Relaxed surfaces of Bi2CoFeO6 (Cm)

Miller indices refer to the conventional cell with roughly a = 5.3 Å, b = 5.3 Å, c = 9.6 Å, beta = 92.9°. A slab's termination, or an adsorbate's site, needn't be the most stable one. Unless it was free, the lattice is the bulk crystal's, which may come from another functional.

A (110) slab (12 Bi, 6 Co, 6 Fe and 36 O atoms), relaxed in r2SCAN with the first 20 atoms held:
60
Lattice="7.451 0 0 0.2357 9.5204 0 0 0 23.7728" pbc="T T F"
O 2.119 1.214 11.044
O 5.844 1.214 11.044
Fe 2.084 3.022 10.964
Fe 5.809 3.022 10.964
O 0.231 3.737 10.965
O 3.957 3.737 10.965
O 2.233 6.003 11.04
O 5.959 6.003 11.04
Co 2.199 7.766 10.962
Co 5.925 7.766 10.962
O 0.342 8.447 10.954
O 4.068 8.447 10.954
Bi 0.037 0.307 12.709
Bi 3.762 0.307 12.709
Bi 0.162 5.124 12.714
Bi 3.887 5.124 12.714
O 2.105 3.783 12.818
O 5.83 3.783 12.818
O 2.21 8.493 12.813
O 5.936 8.493 12.813
O 0.202 3.431 7.121
O 3.928 3.431 7.12
O 0.291 8.158 7.191
O 4.017 8.157 7.191
Fe 2.052 2.818 7.299
Fe 5.778 2.818 7.299
Co 2.045 7.571 7.354
Co 5.771 7.571 7.355
O 2.015 1.03 7.487
O 5.739 1.03 7.488
O 2.151 5.809 7.475
O 5.878 5.808 7.474
Bi 0.164 4.959 8.714
Bi 3.89 4.959 8.715
Bi 3.714 0.192 8.777
Bi 7.439 0.191 8.779
O 2.107 3.54 9.079
O 5.831 3.54 9.079
O 2.212 8.312 9.107
O 5.938 8.313 9.107
Fe 2.075 3.163 14.745
Fe 5.802 3.165 14.745
Co 2.193 7.88 14.722
Co 5.918 7.88 14.722
O 0.342 8.551 14.731
O 4.066 8.552 14.729
O 0.228 3.836 14.771
O 3.953 3.833 14.773
O 2.323 6.099 14.879
O 6.045 6.099 14.877
O 2.197 1.339 14.957
O 5.931 1.341 14.952
Bi 3.606 0.351 16.389
Bi 7.333 0.354 16.386
Bi 3.738 5.209 16.395
Bi 7.465 5.212 16.394
O 2.074 3.93 16.642
O 5.804 3.931 16.642
O 2.188 8.567 16.607
O 5.912 8.572 16.604

A (010) slab (8 Bi, 4 Co, 4 Fe and 24 O atoms), relaxed in r2SCAN with the first 16 atoms held:
40
Lattice="5.271 0 0 0.3332 9.5175 0 0 0 24.9878" pbc="T T F"
Bi 0.038 0.029 11.177
O 2.986 0.978 11.177
Fe 2.936 2.787 11.177
Bi 0.215 4.845 11.177
O 3.148 5.766 11.177
Co 3.1 7.53 11.177
O 1.64 3.502 12.5
O 4.275 3.502 12.487
O 1.793 8.211 12.496
O 4.428 8.211 12.491
Bi 2.674 0.029 13.81
O 0.351 0.978 13.81
Fe 0.301 2.787 13.81
Bi 2.85 4.845 13.81
O 0.513 5.766 13.81
Co 0.464 7.53 13.81
O 1.477 3.4 7.324
O 1.709 8.122 7.38
Bi 2.525 4.832 8.409
Bi 2.471 0.057 8.532
Co 0.597 7.531 8.619
Fe 0.367 2.765 8.656
O 0.524 0.962 8.85
O 0.612 5.733 8.857
O 4.233 3.463 9.736
O 4.445 8.198 9.743
O 1.634 3.516 9.938
O 1.83 8.27 9.955
O 4.465 8.27 15.032
O 4.27 3.516 15.05
O 1.81 8.198 15.244
O 1.598 3.463 15.251
O 3.16 0.962 16.137
O 3.247 5.733 16.13
Fe 3.002 2.765 16.332
Co 3.233 7.532 16.368
Bi 5.106 0.057 16.455
Bi 5.16 4.832 16.579
O 4.344 8.123 17.609
O 4.113 3.4 17.663

A (11-2) slab (16 Bi, 8 Co, 8 Fe and 48 O atoms, net moment 2 μB), relaxed in r2SCAN with the first 40 atoms held:
80
Lattice="7.451 0 0 0.2292 11.9434 0 0 0 24.8931" pbc="T T F"
O 2.098 0.405 10.234
O 5.824 0.405 10.234
O 2.227 3.25 10.228
O 5.952 3.25 10.228
O 2.201 6.341 10.199
O 5.926 6.341 10.199
O 2.345 9.197 10.213
O 6.07 9.197 10.213
Bi 0.263 7.449 10.949
Bi 3.988 7.449 10.949
Bi 0.155 1.518 10.989
Bi 3.881 1.518 10.989
Co 2.193 4.677 11.267
Co 5.918 4.677 11.267
Fe 2.31 10.66 11.278
Fe 6.035 10.66 11.278
O 0.336 5.214 11.686
O 4.061 5.214 11.686
O 0.457 11.218 11.726
O 4.183 11.218 11.726
O 2.23 1 13.197
O 5.956 1 13.197
O 2.204 4.091 13.168
O 5.929 4.091 13.168
O 2.348 6.946 13.182
O 6.074 6.946 13.182
O 2.331 10.098 13.203
O 6.056 10.098 13.203
Bi 0.266 5.198 13.918
Bi 3.992 5.198 13.918
Bi 0.388 11.211 13.957
Bi 4.113 11.211 13.957
Co 2.196 2.426 14.236
Co 5.922 2.426 14.236
Fe 2.313 8.409 14.247
Fe 6.038 8.409 14.247
O 0.339 2.963 14.655
O 4.065 2.963 14.655
O 0.46 8.967 14.694
O 4.186 8.967 14.694
O 2.042 2.543 7.174
O 5.75 2.531 7.179
O 2.169 8.389 7.183
O 5.797 8.439 7.253
O 2.128 5.338 7.489
O 5.848 5.278 7.483
O 2.261 11.229 7.521
O 5.881 11.202 7.559
Bi 3.631 3.672 7.937
Bi 7.338 3.672 7.936
Bi 3.665 9.648 7.997
Bi 7.304 9.638 7.992
Fe 2.021 0.935 8.245
Fe 5.739 0.934 8.26
Co 5.849 6.827 8.274
Co 2.127 6.908 8.251
O 0.177 1.461 8.792
O 3.907 1.488 8.803
O 0.305 7.338 8.754
O 3.986 7.325 8.769
O 5.885 1.849 16.127
O 2.33 7.722 16.143
O 6.019 7.728 16.135
O 2.229 1.859 16.161
O 6.323 10.521 16.228
O 2.492 4.637 16.267
O 5.757 4.599 16.322
O 2.257 10.366 16.467
Bi 4.074 3.176 16.813
Bi 0.323 2.728 16.871
Bi 4.136 8.798 16.891
Bi 0.468 9.157 16.859
Co 2.23 0.179 17.117
Co 5.815 0.174 17.114
Fe 6.036 6.172 17.233
Fe 2.25 6.166 17.254
O 0.272 0.612 17.501
O 4.098 0.225 17.562
O 0.422 6.252 17.723
O 4.14 6.608 17.796

A (111) slab (16 Bi, 8 Co, 8 Fe and 48 O atoms), relaxed in r2SCAN with the first 30 atoms held:
80
Lattice="7.451 0 0 -3.4865 10.3088 0 0 0 28.2227" pbc="T T F"
O 2.119 4.576 11.654
O 5.844 4.576 11.654
Bi 0.162 8.826 11.799
Bi 3.887 8.826 11.799
O 0.107 2.412 12.397
O 3.832 2.412 12.397
O -1.621 7.613 12.381
O 2.105 7.613 12.381
Co 1.964 1.779 12.65
Co 5.689 1.779 12.65
O 1.998 0.164 13.359
O 5.723 0.164 13.359
Bi 0.037 4.332 13.534
Bi 3.762 4.332 13.534
O 1.975 3.126 14.114
O 5.7 3.126 14.114
O 0.234 8.332 14.109
O 3.96 8.332 14.109
Fe -1.639 7.665 14.366
Fe 2.087 7.665 14.366
O -1.603 6.008 15.094
O 2.122 6.008 15.094
Bi 0.165 10.257 15.239
Bi 3.89 10.257 15.239
O 0.11 3.843 15.837
O 3.836 3.843 15.837
O -1.618 9.045 15.82
O 2.108 9.045 15.82
Co 1.967 3.211 16.09
Co 5.692 3.211 16.09
O 0.193 5.007 7.022
O 3.922 5.259 7.235
Fe -1.56 4.711 7.567
Fe 1.937 4.699 7.567
Bi 3.93 7.127 8.347
O 1.992 3.154 8.488
O 5.755 3.181 8.497
Bi 0.237 7.71 8.614
O 3.853 0.841 8.901
O 2.032 6.15 8.89
O -1.593 6.179 8.878
O 0.055 0.686 8.995
Co 1.975 0.397 9.226
Co 5.669 0.367 9.233
O 1.906 8.861 9.592
O -1.287 8.888 9.674
Bi 0.072 2.779 10.016
Bi 3.799 2.822 9.976
O 0.232 6.874 10.638
O 3.951 6.894 10.566
O 1.982 1.598 10.705
O 5.687 1.566 10.716
Fe -1.639 6.2 10.911
Fe 2.084 6.199 10.92
O 2.146 1.625 16.848
O 5.872 1.618 16.828
Bi 0.006 5.778 16.94
Bi 3.724 5.779 16.936
O 1.947 4.598 17.494
O 5.676 4.592 17.505
O 0.235 9.719 17.482
O 3.961 9.733 17.472
Fe -1.642 9.14 17.849
Fe 2.078 9.152 17.846
O -1.481 7.416 18.539
O 2.27 7.42 18.514
Bi -0.348 1.366 18.802
Bi 3.347 1.391 18.818
O 0.05 5.211 19.215
O 3.779 5.204 19.22
O 1.858 0.02 19.355
O 2.138 10.306 19.366
Co 1.893 4.538 19.488
Co 5.62 4.565 19.494
O 1.941 2.842 19.808
O 5.664 2.867 19.789
Bi -0.188 7.032 20.323
Bi 3.53 7.039 20.3
O -1.842 5.874 20.919
O 1.86 5.923 20.895

A (111) slab (16 Bi, 8 Co, 8 Fe and 48 O atoms), relaxed in r2SCAN with the first 30 atoms held:
80
Lattice="7.451 0 0 -3.4865 10.3088 0 0 0 28.2227" pbc="T T F"
O 2.119 4.576 11.654
O 5.844 4.576 11.654
Bi 0.162 8.826 11.799
Bi 3.887 8.826 11.799
O 0.107 2.412 12.397
O 3.832 2.412 12.397
O -1.621 7.613 12.381
O 2.105 7.613 12.381
Co 1.964 1.779 12.65
Co 5.689 1.779 12.65
O 1.998 0.164 13.359
O 5.723 0.164 13.359
Bi 0.037 4.332 13.534
Bi 3.762 4.332 13.534
O 1.975 3.126 14.114
O 5.7 3.126 14.114
O 0.234 8.332 14.109
O 3.96 8.332 14.109
Fe -1.639 7.665 14.366
Fe 2.087 7.665 14.366
O -1.603 6.008 15.094
O 2.122 6.008 15.094
Bi 0.165 10.257 15.239
Bi 3.89 10.257 15.239
O 0.11 3.843 15.837
O 3.836 3.843 15.837
O -1.618 9.045 15.82
O 2.108 9.045 15.82
Co 1.967 3.211 16.09
Co 5.692 3.211 16.09
O 0.195 5.005 7.019
O 3.923 5.26 7.233
Fe -1.556 4.71 7.565
Fe 1.936 4.698 7.565
Bi 3.932 7.123 8.347
O 1.993 3.148 8.478
O 5.757 3.176 8.487
Bi 0.241 7.723 8.63
O 3.863 0.84 8.892
O 2.036 6.147 8.892
O -1.593 6.177 8.879
O 0.044 0.682 9.001
Co 1.974 0.39 9.22
Co 5.66 0.368 9.232
O 1.9 8.856 9.63
O -1.277 8.88 9.707
Bi 0.074 2.766 10.001
Bi 3.796 2.816 9.965
O 0.234 6.866 10.647
O 3.953 6.897 10.571
O 1.987 1.601 10.709
O 5.683 1.568 10.722
Fe -1.638 6.198 10.908
Fe 2.086 6.198 10.918
O 5.892 1.612 16.841
O 2.132 1.612 16.864
Bi -0.002 5.78 16.945
Bi 3.73 5.787 16.942
O 1.942 4.595 17.488
O 5.672 4.579 17.495
O 0.286 9.67 17.473
O 3.927 9.675 17.453
Fe -1.644 9.106 17.842
Fe 2.093 9.194 17.787
O 2.286 7.456 18.438
O -1.5 7.399 18.518
Bi -0.375 1.409 18.794
Bi 3.276 1.426 18.816
O 0.034 5.213 19.215
O 3.763 5.209 19.206
O 2.158 10.182 19.287
O -1.635 10.301 19.323
Co 1.879 4.537 19.475
Co 5.61 4.506 19.486
O 1.874 2.816 19.775
O 5.665 2.788 19.794
Bi -0.212 7.01 20.34
Bi 3.537 7.038 20.285
O -1.882 5.888 20.917
O 1.853 5.933 20.881

A (11-1) slab (12 Bi, 6 Co, 6 Fe and 36 O atoms, net moment 2 μB), relaxed in r2SCAN with the first 24 atoms held:
60
Lattice="7.451 0 0 -3.493 10.1372 0 0 0 24.4456" pbc="T T F"
Bi 0.155 3.214 10.22
Bi 3.881 3.214 10.22
O -1.377 9.046 10.728
O 2.348 9.046 10.728
Fe 2.08 0.62 11.318
Fe 5.806 0.62 11.318
O 0.228 1.284 11.582
O 3.954 1.284 11.582
O -1.522 6.311 11.55
O 2.204 6.311 11.55
Bi 0.266 7.59 11.943
Bi 3.992 7.59 11.943
O 2.23 3.365 12.484
O 5.956 3.365 12.484
Co -1.529 5.033 13.059
Co 2.196 5.033 13.059
O 2.101 0.646 13.322
O 5.827 0.646 13.322
O 0.339 5.669 13.302
O 4.065 5.669 13.302
Bi 0.158 1.931 13.718
Bi 3.884 1.931 13.718
O -1.374 7.763 14.226
O 2.351 7.763 14.226
O 2.044 0.11 7.553
O 5.681 0.095 7.594
Fe 2.041 1.858 7.967
Fe 5.756 1.866 7.973
O 0.179 2.45 8.086
O 3.913 2.479 8.084
O -1.551 7.403 8.072
O 2.071 7.48 8.136
Bi 3.566 8.85 8.518
Bi -0.08 8.852 8.518
O 2.092 4.491 9.327
O 5.832 4.542 9.302
Co -1.603 6.284 9.521
Co 2.12 6.221 9.571
O 2.083 1.867 9.884
O 5.801 1.869 9.885
O 0.258 6.816 9.891
O 4.031 6.822 9.873
Fe -1.414 9.453 14.865
Fe 2.295 9.472 14.889
O -1.584 5.111 15.038
O 3.943 0.047 15.105
O 2.262 5.121 15.079
O -3.251 10.114 15.085
Bi 4.011 6.456 15.301
Bi 0.298 6.201 15.454
O 6.106 1.965 16.134
O 2.146 1.89 16.396
Co 2.223 3.764 16.465
Co 5.854 3.768 16.46
O 0.286 4.301 16.65
O 4.124 4.052 16.835
O 2.343 9.394 16.83
O -1.369 9.333 16.858
Bi 0.056 0.612 17.135
Bi 3.702 0.564 17.175
